Relaxed structures from a DFT study of these cases:
- tris(dimethylamino)(methyl)silane adsorbed on methylated amorphous SiO2 (a model of SiOCH), with 2.8 Si-CH3 and 1.4 OH per nm²
- the reaction O-H* + SiMe(NMe2)3 → O-SiMe(NMe2)2* + HNMe2 (SiMe(NMe2)3 = tris(dimethylamino)(methyl)silane) on methylated amorphous SiO2 (a model of SiOCH), with 2.8 Si-CH3 and 1.4 OH per nm²

They can include metastable forms and reference structures, such as a clean host or a free molecule. Learned potentials proposed many of the starting structures, and made any amorphous part.

A slab (C11H41N3O56Si30), relaxed in r2SCAN+rVV10 with the first 34 atoms held:
141
Lattice="12.0481 0 0 -0.1842 12.0409 0 0 0 32.5" pbc="T T F"
H 6.495 8.504 6
H 1.397 2.37 6.221
H 5.891 4.253 6.189
H 11.44 11.547 6.236
O 0.269 11.59 6.618
O 0.771 2.226 6.933
O 8.161 3.645 7.092
H 10.634 4.226 7.212
Si 6.606 3.958 7.436
Si 6.571 8.685 7.449
Si 0.771 0.764 7.654
O 7.192 10.182 7.744
H 2.94 4.14 7.884
Si 9.444 3.98 8.027
O 5.941 2.668 8.148
O 7.549 7.546 8.092
O 5.076 8.57 8.086
O 2.237 0.405 8.21
O 6.488 5.182 8.481
O 9.145 0.083 8.704
O 11.695 0.874 8.784
O 9.067 5.368 8.81
O 3.884 10.753 8.875
O 9.703 2.679 8.951
Si 7.654 6.183 8.968
Si 7.948 10.878 9
Si 3.326 0.06 9.346
Si 10.2 1.178 9.301
Si 4.285 9.267 9.312
O 8.806 9.659 9.647
O 2.968 8.441 9.835
O 6.863 11.426 10.101
O 5.329 9.28 10.562
O 2.308 11.819 10.685
Si 3.015 4.297 9.329
O 3.012 5.893 9.463
O 4.472 1.164 9.661
Si 5.365 2.515 9.67
O 4.384 3.747 9.989
O 1.804 3.595 10.147
O 7.31 6.46 10.518
Si 2.849 7.022 10.576
O 6.53 2.627 10.813
O 10.325 1.09 10.902
Si 9.2 9.486 11.215
O 1.404 6.788 11.28
O 11.725 3.267 11.528
O 10.673 10.039 11.497
O 4.135 7.029 11.579
Si 1.296 3.313 11.661
O 9.021 7.97 11.718
Si 7.091 11.471 11.715
Si 10.461 2.344 11.917
O 9.033 3.165 11.854
Si 4.971 8.396 11.915
Si 7.578 2.414 12.035
Si 7.68 7.091 11.952
Si 2.003 0.292 12.132
O 7.936 0.849 12.057
O 8.166 10.348 12.098
O 1.962 1.927 12.211
O 0.316 11.827 12.343
O 6.41 7.959 12.516
O 1.69 4.572 12.636
Si 1.159 6.117 12.744
O 5.861 11.277 12.746
Si 11.422 10.616 12.807
O 3.982 9.243 12.869
O 8.014 5.97 13.042
O 0.247 9.355 13.32
O 2.742 11.611 13.253
O 10.745 1.841 13.406
O 11.702 6.118 13.355
O 7.077 2.755 13.541
O 1.933 7.174 13.725
H 9.218 3.879 13.756
O 10.4 11.261 13.905
Si 3.357 10.276 13.952
Si 1.133 8.469 14.348
Si 5.961 11.255 14.411
Si 10.34 0.736 14.516
O 9.165 4.274 14.636
Si 8.51 5.771 14.582
H 7.069 9.123 14.693
H 8.274 10.404 14.735
O 8.772 1.001 14.833
O 6.219 0.732 14.941
Si 7.385 1.861 14.91
Si 11.316 6.452 14.94
O 2.266 9.492 14.878
O 4.529 10.712 14.95
O 9.728 6.794 14.973
C 7.269 10.135 15.049
H 6.231 5.493 15.432
O 0.086 7.817 15.398
H 11.455 4.121 15.726
C 7.11 6.063 15.735
H 6.844 7.122 15.717
H 2.263 0.342 15.792
O 11.271 1.013 15.78
C 11.853 5.083 16.047
H 0.896 5.026 16.056
H 7.225 10.128 16.142
H 10.929 10.106 16.429
C 7.246 2.769 16.5
H 6.35 3.389 16.535
H 11.351 0.426 16.594
H 3.465 1.321 16.64
H 1.761 1.826 16.598
C 2.428 0.967 16.679
H 8.116 3.383 16.713
H 7.36 5.801 16.764
H 0.582 10.273 16.893
H 11.527 5.266 17.074
H 7.15 2.011 17.283
C 11.609 10.253 17.276
H 2.924 10.461 17.312
H 9.234 11.437 17.614
N 2.186 0.24 17.914
H 11.931 2.504 17.88
H 11.504 9.379 17.932
N 11.31 11.513 17.952
C 2.95 11.203 18.122
H 3.974 11.596 18.164
C 9.939 11.557 18.447
Si 0.719 0.355 18.787
H 9.921 0.476 18.922
C 0.178 2.136 18.865
H 2.741 10.693 19.063
H 0.987 2.773 19.23
H 9.732 10.761 19.174
H 11.378 2.264 19.54
H 11.712 9.974 20.058
N 0.734 11.747 20.367
H 1.258 9.732 20.788
C 0.383 10.4 20.755
H 2.079 1.347 20.971
C 1.852 0.327 21.284
H 2.619 11.817 21.342
H -0.07 10.39 21.754
H 1.433 0.369 22.298

A slab (C11H41N3O56Si30), relaxed in r2SCAN+rVV10 with the first 34 atoms held:
141
Lattice="12.0481 0 0 -0.1842 12.0409 0 0 0 32.5" pbc="T T F"
H 6.495 8.504 6
H 1.397 2.37 6.221
H 5.891 4.253 6.189
H 11.44 11.547 6.236
O 0.269 11.59 6.618
O 0.771 2.226 6.933
O 8.161 3.645 7.092
H 10.634 4.226 7.212
Si 6.606 3.958 7.436
Si 6.571 8.685 7.449
Si 0.771 0.764 7.654
O 7.192 10.182 7.744
H 2.94 4.14 7.884
Si 9.444 3.98 8.027
O 5.941 2.668 8.148
O 7.549 7.546 8.092
O 5.076 8.57 8.086
O 2.237 0.405 8.21
O 6.488 5.182 8.481
O 9.145 0.083 8.704
O 11.695 0.874 8.784
O 9.067 5.368 8.81
O 3.884 10.753 8.875
O 9.703 2.679 8.951
Si 7.654 6.183 8.968
Si 7.948 10.878 9
Si 3.326 0.06 9.346
Si 10.2 1.178 9.301
Si 4.285 9.267 9.312
O 8.806 9.659 9.647
O 2.968 8.441 9.835
O 6.863 11.426 10.101
O 5.329 9.28 10.562
O 2.308 11.819 10.685
Si 3.018 4.296 9.33
O 3.023 5.892 9.461
O 4.474 1.162 9.661
Si 5.368 2.512 9.669
O 4.384 3.742 9.992
O 1.802 3.599 10.148
O 7.308 6.46 10.518
Si 2.852 7.02 10.573
O 6.54 2.623 10.805
O 10.328 1.09 10.905
Si 9.201 9.481 11.212
O 1.404 6.784 11.269
O 11.729 3.26 11.543
O 10.68 10.027 11.479
O 4.134 7.031 11.581
Si 1.3 3.313 11.664
O 9.02 7.967 11.718
Si 7.093 11.468 11.714
Si 10.468 2.334 11.933
O 9.042 3.158 11.867
Si 4.968 8.399 11.916
Si 7.583 2.411 12.032
Si 7.676 7.092 11.952
Si 2.001 0.292 12.132
O 7.939 0.845 12.063
O 8.169 10.345 12.096
O 1.967 1.926 12.21
O 0.312 11.829 12.337
O 6.408 7.962 12.516
O 1.694 4.574 12.637
Si 1.161 6.119 12.735
O 5.859 11.276 12.741
Si 11.416 10.615 12.791
O 3.98 9.249 12.868
O 8.008 5.972 13.043
O 11.702 6.121 13.344
O 0.239 9.362 13.325
O 2.734 11.613 13.258
O 10.754 1.834 13.428
O 7.07 2.761 13.53
O 1.934 7.18 13.71
H 9.209 3.887 13.77
O 10.364 11.255 13.861
Si 3.353 10.28 13.954
Si 1.136 8.472 14.341
Si 5.955 11.257 14.405
Si 10.325 0.714 14.517
O 9.151 4.285 14.649
Si 8.507 5.786 14.583
H 7.057 9.125 14.683
H 8.268 10.401 14.742
O 6.216 0.734 14.931
O 8.766 1.023 14.85
Si 7.369 1.874 14.905
Si 11.318 6.455 14.928
O 2.265 9.493 14.876
O 4.525 10.718 14.949
O 9.732 6.807 14.961
C 7.259 10.134 15.045
H 6.222 5.562 15.442
O 0.095 7.813 15.391
H 11.436 4.129 15.724
C 7.119 6.104 15.744
H 6.884 7.17 15.736
O 11.253 0.891 15.808
H 0.887 5.02 16.047
C 11.844 5.088 16.038
H 10.729 9.909 16.075
H 7.2 10.127 16.137
H 6.282 3.434 16.44
C 7.177 2.813 16.47
H 11.204 0.24 16.566
H 8.035 3.437 16.7
H 7.367 5.827 16.769
H 0.88 10.862 16.785
H 11.52 5.284 17.063
C 10.451 9.933 17.132
H 9.367 10.02 17.191
H 7.04 2.084 17.272
H 10.747 8.967 17.56
H 8.535 0.222 17.654
H 11.393 2.868 17.843
C 0.502 10.925 17.811
N 11.094 11.059 17.804
H 9.741 2.298 18.045
H 0.833 10.024 18.344
H 0.956 11.796 18.284
C 10.652 2.553 18.586
C 8.515 11.985 18.698
H 8.023 11.023 18.865
Si 10.327 11.885 19.144
H 10.434 3.411 19.237
H 8.194 0.68 19.328
N 11.125 1.425 19.365
H 1.101 2.045 19.405
H 11.171 9.229 19.692
C 0.297 1.727 20.085
H 0.639 0.852 20.637
N 10.666 11.047 20.606
C 10.877 9.617 20.666
H 0.135 2.544 20.801
H 9.975 9.074 20.988
H 11.675 9.372 21.378
H 10.32 0.64 21.805
C 10.3 11.606 21.892
H 9.382 11.151 22.294
H 11.096 11.443 22.63

A slab (C11H41N3O56Si30), relaxed in r2SCAN+rVV10 with the first 34 atoms held:
141
Lattice="12.0481 0 0 -0.1842 12.0409 0 0 0 32.5" pbc="T T F"
H 6.495 8.504 6
H 1.397 2.37 6.221
H 5.891 4.253 6.189
H 11.44 11.547 6.236
O 0.269 11.59 6.618
O 0.771 2.226 6.933
O 8.161 3.645 7.092
H 10.634 4.226 7.212
Si 6.606 3.958 7.436
Si 6.571 8.685 7.449
Si 0.771 0.764 7.654
O 7.192 10.182 7.744
H 2.94 4.14 7.884
Si 9.444 3.98 8.027
O 5.941 2.668 8.148
O 7.549 7.546 8.092
O 5.076 8.57 8.086
O 2.237 0.405 8.21
O 6.488 5.182 8.481
O 9.145 0.083 8.704
O 11.695 0.874 8.784
O 9.067 5.368 8.81
O 3.884 10.753 8.875
O 9.703 2.679 8.951
Si 7.654 6.183 8.968
Si 7.948 10.878 9
Si 3.326 0.06 9.346
Si 10.2 1.178 9.301
Si 4.285 9.267 9.312
O 8.806 9.659 9.647
O 2.968 8.441 9.835
O 6.863 11.426 10.101
O 5.329 9.28 10.562
O 2.308 11.819 10.685
Si 3.01 4.297 9.331
O 3.003 5.891 9.476
O 4.474 1.163 9.664
Si 5.366 2.517 9.67
O 4.377 3.743 9.991
O 1.792 3.593 10.141
O 7.306 6.467 10.516
Si 2.847 7.026 10.585
O 6.539 2.639 10.806
O 10.324 1.083 10.905
Si 9.206 9.482 11.21
O 1.406 6.802 11.3
O 10.69 10.02 11.467
O 11.729 3.251 11.559
O 4.136 7.034 11.585
Si 1.301 3.313 11.662
O 9.018 7.972 11.722
Si 7.094 11.469 11.714
Si 10.471 2.319 11.942
O 9.049 3.149 11.882
Si 4.969 8.404 11.92
Si 7.576 2.422 12.038
Si 7.673 7.094 11.953
Si 2.008 0.294 12.131
O 7.919 0.854 12.063
O 8.191 10.366 12.095
O 1.974 1.927 12.203
O 0.318 11.83 12.336
O 6.41 7.971 12.519
O 1.7 4.576 12.628
O 5.865 11.253 12.74
Si 1.167 6.12 12.761
Si 11.444 10.592 12.773
O 3.974 9.25 12.871
O 8.001 5.964 13.033
O 0.292 9.347 13.273
O 2.739 11.62 13.261
O 10.77 1.789 13.428
O 11.714 6.111 13.379
O 7.066 2.782 13.535
H 9.226 3.898 13.729
O 1.945 7.168 13.749
O 10.412 11.211 13.882
Si 3.356 10.283 13.959
Si 1.144 8.475 14.347
Si 5.963 11.257 14.407
Si 10.297 0.667 14.497
O 9.189 4.286 14.614
Si 8.513 5.775 14.571
H 8.268 10.365 14.68
O 8.756 1.011 14.805
H 7.027 9.125 14.79
O 6.207 0.748 14.898
H 2.796 1.829 14.891
Si 7.368 1.878 14.9
H 1.42 2.947 14.867
O 9.715 6.823 14.942
O 2.263 9.508 14.885
H 3.161 4.849 14.974
Si 11.305 6.485 14.952
O 4.531 10.722 14.951
H 4.453 3.649 15.054
C 7.274 10.152 15.063
O 0.065 7.865 15.382
C 2.114 2.411 15.528
H 6.276 5.396 15.462
C 3.721 4.202 15.664
C 7.117 6.033 15.733
H 6.783 7.071 15.683
O 11.112 0.811 15.89
H 11.38 4.197 15.865
H 11.768 0.143 16.093
H 1.524 1.711 16.121
C 11.804 5.165 16.127
H 0.844 5.066 16.172
H 7.292 10.223 16.153
N 2.841 3.316 16.39
H 4.262 4.844 16.36
C 7.247 2.756 16.504
H 4.263 1.138 16.609
H 6.302 3.29 16.604
H 8.073 3.439 16.682
H 7.396 5.822 16.766
H 11.461 5.426 17.132
H 7.264 1.983 17.276
C 4.265 0.752 17.626
H 3.49 11.864 17.642
H 5.301 0.476 17.871
H 0.495 2.378 18.077
Si 2.862 3.14 18.103
H 3.493 6.482 18.067
N 3.76 1.741 18.55
H 5.597 5.186 18.463
H 1.953 5.744 18.521
C 1.107 3.003 18.733
H 0.607 3.971 18.805
N 3.621 4.506 18.826
C 3.005 5.815 18.796
H 5.453 3.559 19.16
C 5.024 4.561 19.169
H 1.092 2.551 19.727
H 3.066 6.305 19.777
C 3.809 1.31 19.93
H 3.202 0.41 20.108
H 4.838 1.075 20.233
H 5.167 4.993 20.169
H 3.445 2.099 20.591

A slab (C11H41N3O56Si30), relaxed in r2SCAN+rVV10 with the first 34 atoms held:
141
Lattice="12.0481 0 0 -0.1842 12.0409 0 0 0 32.5" pbc="T T F"
H 6.495 8.504 6
H 1.397 2.37 6.221
H 5.891 4.253 6.189
H 11.44 11.547 6.236
O 0.269 11.59 6.618
O 0.771 2.226 6.933
O 8.161 3.645 7.092
H 10.634 4.226 7.212
Si 6.606 3.958 7.436
Si 6.571 8.685 7.449
Si 0.771 0.764 7.654
O 7.192 10.182 7.744
H 2.94 4.14 7.884
Si 9.444 3.98 8.027
O 5.941 2.668 8.148
O 7.549 7.546 8.092
O 5.076 8.57 8.086
O 2.237 0.405 8.21
O 6.488 5.182 8.481
O 9.145 0.083 8.704
O 11.695 0.874 8.784
O 9.067 5.368 8.81
O 3.884 10.753 8.875
O 9.703 2.679 8.951
Si 7.654 6.183 8.968
Si 7.948 10.878 9
Si 3.326 0.06 9.346
Si 10.2 1.178 9.301
Si 4.285 9.267 9.312
O 8.806 9.659 9.647
O 2.968 8.441 9.835
O 6.863 11.426 10.101
O 5.329 9.28 10.562
O 2.308 11.819 10.685
Si 3.014 4.297 9.332
O 3.008 5.892 9.468
O 4.473 1.164 9.663
Si 5.367 2.516 9.67
O 4.384 3.746 9.99
O 1.803 3.597 10.157
O 7.303 6.47 10.513
Si 2.852 7.023 10.581
O 6.539 2.632 10.808
O 10.327 1.086 10.904
Si 9.205 9.484 11.212
O 1.415 6.788 11.302
O 10.683 10.032 11.481
O 11.734 3.253 11.558
O 4.142 7.029 11.578
Si 1.306 3.313 11.675
O 9.022 7.97 11.718
Si 7.093 11.467 11.715
Si 10.472 2.325 11.936
O 9.046 3.151 11.878
Si 7.676 7.095 11.948
Si 4.972 8.398 11.917
Si 7.578 2.415 12.038
Si 2.011 0.292 12.134
O 7.93 0.849 12.06
O 8.181 10.356 12.097
O 1.977 1.926 12.222
O 0.321 11.832 12.345
O 6.413 7.971 12.517
O 1.699 4.569 12.654
O 5.865 11.263 12.744
Si 1.169 6.117 12.766
Si 11.438 10.602 12.789
O 3.977 9.237 12.871
O 7.997 5.959 13.022
O 0.277 9.348 13.287
O 2.748 11.608 13.25
O 10.764 1.801 13.424
O 11.71 6.116 13.37
O 7.066 2.763 13.537
H 9.214 3.898 13.721
O 1.94 7.171 13.752
O 10.416 11.235 13.895
Si 3.356 10.272 13.954
Si 1.136 8.476 14.353
Si 5.963 11.253 14.41
Si 10.3 0.691 14.51
O 9.172 4.284 14.607
Si 8.503 5.776 14.562
H 8.272 10.372 14.717
O 8.751 0.994 14.82
H 7.037 9.121 14.752
O 6.199 0.74 14.921
Si 7.365 1.867 14.908
Si 11.293 6.483 14.942
O 9.704 6.825 14.931
O 2.261 9.505 14.885
O 4.53 10.71 14.947
C 7.269 10.141 15.063
H 3.326 1.41 15.37
H 6.249 5.426 15.415
O 0.064 7.85 15.388
H 1.664 1.989 15.475
H 3.701 3.792 15.577
C 7.101 6.038 15.714
H 6.79 7.084 15.682
H 11.274 4.201 15.842
H -0.01 0.753 15.941
O 11.087 0.883 15.908
H 3.002 5.376 15.939
C 2.442 1.435 16.012
H 2.119 0.394 16.132
H 0.794 4.977 16.114
C 11.762 5.14 16.101
H 7.255 10.177 16.156
C 3.536 4.519 16.374
C 7.251 2.761 16.501
H 6.299 3.283 16.605
H 8.074 3.45 16.664
H 4.515 4.892 16.707
H 7.356 5.797 16.746
H 11.465 5.415 17.116
H 4.076 11.873 17.125
H 7.281 1.995 17.279
N 2.79 3.934 17.47
Si 2.751 2.224 17.685
H 5.802 0.243 17.87
C 4.714 0.245 18.023
H 0.181 3.329 18
H 1.938 5.722 18.183
N 4.236 1.585 18.28
H 11.47 1.791 18.426
C 2.559 4.887 18.535
C 0.18 2.523 18.733
N 1.5 1.932 18.831
H 3.5 5.322 18.908
H 4.323 11.6 18.861
H 5.931 2.222 19.353
H 2.05 4.408 19.371
H 0.864 0.013 19.476
C 4.84 2.174 19.458
H 4.473 3.191 19.609
H 11.915 2.941 19.7
H 2.553 0.419 19.827
C 1.545 0.828 19.765
H 4.625 1.599 20.372
H 1.25 1.155 20.771

A slab (C11H41N3O56Si30), relaxed in r2SCAN+rVV10 with the first 34 atoms held:
141
Lattice="12.0481 0 0 -0.1842 12.0409 0 0 0 32.5" pbc="T T F"
H 6.495 8.504 6
H 1.397 2.37 6.221
H 5.891 4.253 6.189
H 11.44 11.547 6.236
O 0.269 11.59 6.618
O 0.771 2.226 6.933
O 8.161 3.645 7.092
H 10.634 4.226 7.212
Si 6.606 3.958 7.436
Si 6.571 8.685 7.449
Si 0.771 0.764 7.654
O 7.192 10.182 7.744
H 2.94 4.14 7.884
Si 9.444 3.98 8.027
O 5.941 2.668 8.148
O 7.549 7.546 8.092
O 5.076 8.57 8.086
O 2.237 0.405 8.21
O 6.488 5.182 8.481
O 9.145 0.083 8.704
O 11.695 0.874 8.784
O 9.067 5.368 8.81
O 3.884 10.753 8.875
O 9.703 2.679 8.951
Si 7.654 6.183 8.968
Si 7.948 10.878 9
Si 3.326 0.06 9.346
Si 10.2 1.178 9.301
Si 4.285 9.267 9.312
O 8.806 9.659 9.647
O 2.968 8.441 9.835
O 6.863 11.426 10.101
O 5.329 9.28 10.562
O 2.308 11.819 10.685
Si 3.017 4.297 9.33
O 3.019 5.892 9.463
O 4.474 1.162 9.662
Si 5.368 2.513 9.67
O 4.384 3.743 9.991
O 1.802 3.599 10.149
O 7.307 6.461 10.517
Si 2.85 7.021 10.575
O 6.538 2.625 10.809
O 10.327 1.089 10.905
Si 9.201 9.481 11.212
O 1.404 6.787 11.276
O 11.728 3.259 11.542
O 10.68 10.025 11.478
O 4.133 7.031 11.582
Si 1.299 3.313 11.664
O 9.02 7.967 11.719
Si 7.093 11.469 11.714
Si 10.468 2.332 11.933
O 9.042 3.157 11.869
Si 4.968 8.399 11.916
Si 7.582 2.412 12.035
Si 7.675 7.091 11.952
Si 2.001 0.293 12.132
O 7.938 0.846 12.062
O 8.169 10.346 12.096
O 1.967 1.927 12.211
O 0.311 11.831 12.333
O 6.408 7.962 12.516
O 1.69 4.574 12.639
Si 1.158 6.119 12.74
O 5.859 11.277 12.741
Si 11.42 10.613 12.787
O 3.981 9.249 12.868
O 8.005 5.969 13.041
O 11.699 6.126 13.347
O 0.251 9.362 13.313
O 2.731 11.613 13.259
O 10.757 1.829 13.427
O 7.075 2.758 13.536
O 1.932 7.175 13.72
H 9.209 3.889 13.768
O 10.373 11.248 13.864
Si 3.354 10.28 13.953
Si 1.136 8.473 14.341
Si 5.956 11.256 14.405
Si 10.331 0.709 14.517
O 9.156 4.288 14.647
Si 8.503 5.786 14.582
H 7.06 9.123 14.67
H 8.267 10.401 14.749
O 8.772 1.013 14.846
O 6.221 0.733 14.934
Si 7.377 1.868 14.908
Si 11.31 6.467 14.93
O 2.269 9.49 14.876
O 4.525 10.72 14.949
O 9.722 6.815 14.96
C 7.257 10.129 15.043
H 6.223 5.534 15.439
O 0.083 7.829 15.389
H 11.438 4.141 15.727
C 7.109 6.094 15.738
H 6.857 7.156 15.72
O 11.259 0.891 15.807
C 11.832 5.105 16.047
H 0.875 5.046 16.075
H 10.564 9.917 16.089
H 7.192 10.111 16.134
C 7.206 2.798 16.481
H 6.32 3.434 16.466
H 11.243 0.227 16.556
H 0.829 10.729 16.597
H 8.076 3.406 16.712
H 7.36 5.83 16.767
H 11.489 5.295 17.067
C 10.359 9.98 17.161
H 7.064 2.063 17.276
H 9.297 10.182 17.292
H 10.582 8.991 17.583
C 0.542 10.778 17.651
H 8.748 0.487 17.842
H 11.855 2.821 17.798
N 11.157 11.04 17.773
H 10.174 2.432 18.141
H 0.832 9.828 18.119
H 1.112 11.583 18.114
C 11.151 2.58 18.602
C 8.955 0.178 18.87
H 8.196 11.311 19.065
H 1.589 1.806 19.201
Si 10.591 11.931 19.171
N 11.564 1.399 19.336
H 11.087 3.449 19.271
H 8.574 0.954 19.538
H 11.224 9.204 19.653
C 0.818 1.566 19.947
H 1.115 0.655 20.467
N 10.966 11.055 20.602
H 0.804 2.389 20.675
C 11.076 9.614 20.65
H 10.179 9.143 21.081
H -0.117 9.31 21.268
H 10.882 0.686 21.833
C 10.784 11.643 21.913
H 9.881 11.263 22.413
H 11.638 11.417 22.565

A slab (C11H41N3O56Si30), relaxed in r2SCAN+rVV10 with the first 34 atoms held:
141
Lattice="12.0481 0 0 -0.1842 12.0409 0 0 0 32.5" pbc="T T F"
H 6.495 8.504 6
H 1.397 2.37 6.221
H 5.891 4.253 6.189
H 11.44 11.547 6.236
O 0.269 11.59 6.618
O 0.771 2.226 6.933
O 8.161 3.645 7.092
H 10.634 4.226 7.212
Si 6.606 3.958 7.436
Si 6.571 8.685 7.449
Si 0.771 0.764 7.654
O 7.192 10.182 7.744
H 2.94 4.14 7.884
Si 9.444 3.98 8.027
O 5.941 2.668 8.148
O 7.549 7.546 8.092
O 5.076 8.57 8.086
O 2.237 0.405 8.21
O 6.488 5.182 8.481
O 9.145 0.083 8.704
O 11.695 0.874 8.784
O 9.067 5.368 8.81
O 3.884 10.753 8.875
O 9.703 2.679 8.951
Si 7.654 6.183 8.968
Si 7.948 10.878 9
Si 3.326 0.06 9.346
Si 10.2 1.178 9.301
Si 4.285 9.267 9.312
O 8.806 9.659 9.647
O 2.968 8.441 9.835
O 6.863 11.426 10.101
O 5.329 9.28 10.562
O 2.308 11.819 10.685
Si 3.008 4.296 9.332
O 2.996 5.889 9.48
O 4.474 1.164 9.664
Si 5.367 2.517 9.671
O 4.377 3.744 9.99
O 1.793 3.587 10.143
O 7.304 6.47 10.514
Si 2.846 7.027 10.587
O 6.537 2.641 10.812
O 10.321 1.077 10.904
Si 9.21 9.48 11.209
O 1.406 6.81 11.305
O 10.697 10.013 11.456
O 11.726 3.241 11.557
O 4.136 7.034 11.585
Si 1.296 3.31 11.662
O 9.017 7.97 11.722
Si 7.096 11.464 11.714
Si 10.47 2.308 11.944
O 9.049 3.141 11.892
Si 4.967 8.405 11.92
Si 7.574 2.417 12.044
Si 7.67 7.096 11.951
Si 2.013 0.297 12.133
O 7.918 0.851 12.059
O 8.199 10.365 12.094
O 1.975 1.93 12.215
O 0.324 11.829 12.332
O 6.409 7.975 12.518
O 1.682 4.578 12.627
O 5.873 11.244 12.747
Si 1.159 6.125 12.763
Si 11.455 10.584 12.76
O 3.969 9.25 12.867
O 7.987 5.961 13.029
O 0.313 9.341 13.248
O 2.745 11.626 13.266
O 10.778 1.77 13.425
O 11.704 6.125 13.371
O 7.067 2.765 13.545
H 9.23 3.903 13.702
O 1.942 7.16 13.761
O 10.425 11.196 13.871
Si 3.358 10.284 13.959
H 3.31 3.937 14.336
Si 1.145 8.478 14.342
Si 5.973 11.239 14.413
Si 10.299 0.645 14.492
O 9.205 4.287 14.589
Si 8.511 5.768 14.562
H 4.156 2.435 14.737
H 8.275 10.341 14.716
O 8.756 0.975 14.786
H 7.032 9.1 14.765
O 6.22 0.727 14.916
Si 7.38 1.858 14.907
Si 11.291 6.503 14.943
O 9.7 6.832 14.93
O 2.261 9.511 14.884
H 1.197 2.779 14.97
O 4.535 10.712 14.952
C 7.272 10.12 15.068
C 3.781 3.382 15.154
O 0.051 7.883 15.37
H 2.034 1.326 15.543
H 4.631 3.958 15.515
H 6.277 5.379 15.498
C 7.131 6.011 15.744
H 6.802 7.052 15.705
C 1.717 2.346 15.834
O 11.069 0.788 15.907
H 11.321 4.236 15.894
H 11.932 0.38 16.002
H 0.831 5.053 16.108
C 11.793 5.19 16.121
N 2.838 3.164 16.236
H 7.262 10.164 16.16
C 7.322 2.732 16.515
H 4.325 1.043 16.622
H 0.99 2.267 16.642
H 6.399 3.292 16.668
H 8.176 3.387 16.662
H 7.432 5.797 16.77
H 3.382 5.86 16.837
H 11.514 5.482 17.136
H 7.357 1.95 17.279
H 4.945 6.456 17.41
C 4.351 0.74 17.666
C 4.069 5.859 17.687
H 3.618 11.833 17.759
H 5.401 0.533 17.923
Si 3.234 3.275 17.907
N 4.462 4.498 18.015
N 3.778 1.763 18.514
H 3.575 6.371 18.527
H 1.381 4.773 18.557
H 0.906 3.097 18.837
H 6.346 5.001 18.798
C 1.738 3.8 18.898
C 5.439 4.455 19.085
H 5.723 3.423 19.294
C 3.79 1.402 19.914
H 1.993 3.909 19.956
H 5.071 4.909 20.02
H 3.215 0.483 20.093
H 4.813 1.221 20.278
H 3.357 2.192 20.527

A slab (C9H34N2O56Si30), relaxed in r2SCAN+rVV10 with the first 34 atoms held:
131
Lattice="12.0481 0 0 -0.1842 12.0409 0 0 0 32.5" pbc="T T F"
H 6.495 8.504 6
H 1.397 2.37 6.221
H 5.891 4.253 6.189
H 11.44 11.547 6.236
O 0.269 11.59 6.618
O 0.771 2.226 6.933
O 8.161 3.645 7.092
H 10.634 4.226 7.212
Si 6.606 3.958 7.436
Si 6.571 8.685 7.449
Si 0.771 0.764 7.654
O 7.192 10.182 7.744
H 2.94 4.14 7.884
Si 9.444 3.98 8.027
O 5.941 2.668 8.148
O 7.549 7.546 8.092
O 5.076 8.57 8.086
O 2.237 0.405 8.21
O 6.488 5.182 8.481
O 9.145 0.083 8.704
O 11.695 0.874 8.784
O 9.067 5.368 8.81
O 3.884 10.753 8.875
O 9.703 2.679 8.951
Si 7.654 6.183 8.968
Si 7.948 10.878 9
Si 3.326 0.06 9.346
Si 10.2 1.178 9.301
Si 4.285 9.267 9.312
O 8.806 9.659 9.647
O 2.968 8.441 9.835
O 6.863 11.426 10.101
O 5.329 9.28 10.562
O 2.308 11.819 10.685
Si 3.017 4.301 9.331
O 3.017 5.896 9.469
O 4.473 1.163 9.662
Si 5.367 2.514 9.671
O 4.383 3.744 9.991
O 1.799 3.609 10.151
O 7.308 6.463 10.516
Si 2.85 7.025 10.582
O 6.534 2.622 10.814
O 10.325 1.087 10.904
Si 9.205 9.481 11.211
O 1.407 6.794 11.29
O 11.727 3.26 11.543
O 10.684 10.031 11.467
O 4.135 7.034 11.586
Si 1.298 3.322 11.666
O 9.023 7.967 11.72
Si 7.095 11.466 11.715
Si 10.465 2.334 11.926
O 9.04 3.157 11.863
Si 4.971 8.401 11.919
Si 7.581 2.412 12.039
Si 7.678 7.09 11.952
Si 2.005 0.3 12.13
O 7.936 0.845 12.07
O 8.176 10.348 12.094
O 1.974 1.935 12.205
O 0.311 11.849 12.335
O 6.412 7.962 12.517
O 1.677 4.58 12.649
O 5.864 11.265 12.743
Si 1.15 6.129 12.755
Si 11.427 10.618 12.775
O 3.982 9.251 12.871
O 8.007 5.959 13.033
O 0.276 9.373 13.279
O 2.737 11.62 13.255
O 10.75 1.825 13.419
O 11.688 6.141 13.355
O 7.086 2.761 13.544
O 1.92 7.18 13.744
H 9.233 3.882 13.782
O 10.372 11.244 13.851
Si 3.355 10.285 13.954
Si 1.128 8.494 14.342
Si 5.965 11.247 14.408
Si 10.326 0.695 14.502
Si 8.496 5.778 14.578
O 9.171 4.288 14.656
H 7.067 9.114 14.696
H 8.276 10.388 14.732
H 1.101 2.032 14.797
O 6.233 0.727 14.927
O 8.788 1.026 14.873
Si 7.382 1.868 14.917
Si 11.292 6.504 14.933
O 2.264 9.506 14.877
O 4.527 10.724 14.949
O 9.699 6.823 14.955
C 7.271 10.126 15.049
H 2.728 1.58 15.341
H 2.188 3.262 15.448
H 6.225 5.451 15.433
O 0.045 7.882 15.376
C 1.858 2.22 15.556
H 11.522 4.183 15.715
C 7.084 6.06 15.719
H 6.784 7.108 15.665
O 11.269 0.805 15.775
H 0.882 5.167 16.142
C 11.84 5.164 16.065
H 7.231 10.124 16.141
C 7.187 2.782 16.495
H 6.245 3.332 16.512
H 8.005 3.462 16.709
H 7.338 5.842 16.756
N 1.326 1.975 16.879
H 1.771 11.429 17.037
H 11.442 5.318 17.071
Si 11.915 1.165 17.245
H 7.139 2.032 17.288
H 0.723 10.021 17.269
H 10.417 3.066 17.571
C 1.114 10.927 17.749
H 3.195 1.698 17.832
C 2.271 2.288 17.929
H 2.554 3.35 17.902
C 10.657 2.18 18.162
N 0.048 11.818 18.171
H 9.726 1.633 18.32
H 1.72 10.614 18.609
H 10.682 10.315 18.667
H 1.844 2.075 18.91
H 11.022 2.512 19.136
C 11.189 11.186 19.106
H 10.429 11.889 19.444
H 11.736 10.835 19.99
